Relaxed crystal structures

Ba2HgGe (Fm-3m), relaxed in r2SCAN:
{"group": "Fm-3m", "cell": {"a": 8.19}, "sites": [["Ba", "8c", 0.25, 0.25, 0.25], ["Hg", "4a", 0, 0, 0], ["Ge", "4b", 0.5, 0.5, 0.5]]}

Rb2CdGe (Cmcm), relaxed in r2SCAN:
{"group": "Cmcm", "cell": {"a": 11.037, "b": 8.326, "c": 6.507}, "sites": [["Rb", "8g", 0.1691, 0.6399, 0.25], ["Cd", "4a", 0, 0, 0], ["Ge", "4c", 0, 0.2444, 0.25]]}

Cs2HgGe (Cmcm), relaxed in r2SCAN:
{"group": "Cmcm", "cell": {"a": 11.642, "b": 8.168, "c": 6.977}, "sites": [["Cs", "8g", 0.1677, 0.6504, 0.25], ["Hg", "4a", 0, 0, 0], ["Ge", "4c", 0, 0.235, 0.25]]}

Rb2HgGe (Cmcm), relaxed in r2SCAN:
{"group": "Cmcm", "cell": {"a": 10.952, "b": 8.066, "c": 6.739}, "sites": [["Rb", "8g", 0.1692, 0.648, 0.25], ["Hg", "4a", 0, 0, 0], ["Ge", "4c", 0, 0.2449, 0.25]]}

Cs2PbGe (I41cd), relaxed in r2SCAN:
{"group": "I4_1cd", "cell": {"a": 12.061, "c": 19.489}, "sites": [["Cs", "16b", 0.8582, 0.2518, 0.875], ["Cs", "16b", 0.3823, 0.3787, 0.2461], ["Ge", "16b", 0.0556, 0.9081, 0.0515], ["Pb", "16b", 0.1088, 0.0643, 0.9471]]}

Cs2GeSi (I-4c2), relaxed in r2SCAN:
{"group": "I-4c2", "cell": {"a": 11.479, "c": 18.665}, "sites": [["Cs", "16i", 0.8585, 0.2515, 0.874], ["Cs", "8e", 0.3794, 0.3794, 0.25], ["Cs", "8h", 0.3803, 0.8803, 0], ["Ge", "16i", 0.0585, 0.9046, 0.0484], ["Si", "16i", 0.0565, 0.5892, 0.7045]]}

Cs2SnGe (P-42c), relaxed in r2SCAN:
{"group": "P-42c", "cell": {"a": 14.232, "c": 14.266}, "sites": [["Cs", "8n", 0.8419, 0.3325, 0.0917], ["Cs", "8n", 0.8433, 0.1335, 0.8155], ["Cs", "8n", 0.6489, 0.0691, 0.0746], ["Cs", "8n", 0.5667, 0.3256, 0.8908], ["Ge", "8n", 0.5635, 0.0642, 0.8138], ["Ge", "8n", 0.9313, 0.0603, 0.0624], ["Sn", "8n", 0.5665, 0.3196, 0.171], ["Sn", "8n", 0.8254, 0.4206, 0.8171]]}

Cs2PbGe (R3), relaxed in r2SCAN:
{"group": "R3", "cell": {"a": 20.323, "c": 24.809}, "sites": [["Cs", "3a", 0, 0, 0.335], ["Cs", "3a", 0, 0, 0.833], ["Cs", "9b", 0.4402, 0.2241, 0.8969], ["Cs", "9b", 0.4525, 0.2263, 0.3813], ["Cs", "9b", 0.1541, 0.1176, 0.1718], ["Cs", "9b", 0.291, 0.1186, 0.0409], ["Cs", "9b", 0.7582, 0.9859, 0.908], ["Cs", "9b", 0.8061, 0.8044, 0.8587], ["Cs", "9b", 0.9535, 0.1129, 0.6887], ["Cs", "9b", 0.2215, 0.9664, 0.4168], ["Cs", "9b", 0.8026, 0.1009, 0.547], ["Cs", "9b", 0.9957, 0.7878, 0.3679], ["Ge", "3a", 0, 0, 0.0571], ["Ge", "9b", 0.0845, 0.0428, 0.9725], ["Ge", "9b", 0.4951, 0.8758, 0.4348], ["Ge", "9b", 0.6254, -0.0006, 0.4431], ["Ge", "9b", 0.6193, 0.8706, 0.4407], ["Ge", "9b", 0.5878, 0.9219, 0.3551], ["Pb", "3a", 0, 0, 0.5819], ["Pb", "9b", 0.1011, 0.0507, 0.4808], ["Pb", "9b", 0.8012, 0.8529, 0.2699], ["Pb", "9b", 0.6524, 0.6957, 0.2773], ["Pb", "9b", 0.7427, 0.7463, 0.1721], ["Pb", "9b", 0.809, 0.7072, 0.2729]]}

Cs2PbGe (I41/a), relaxed in r2SCAN:
{"group": "I4_1/a", "origin": 1, "cell": {"a": 11.973, "c": 19.514}, "sites": [["Cs", "16f", 0.8599, 0.2329, 0.8721], ["Cs", "16f", 0.3664, 0.3952, 0.2556], ["Ge", "16f", 0.0576, 0.9089, 0.0462], ["Pb", "16f", 0.0599, 0.1143, 0.5568]]}
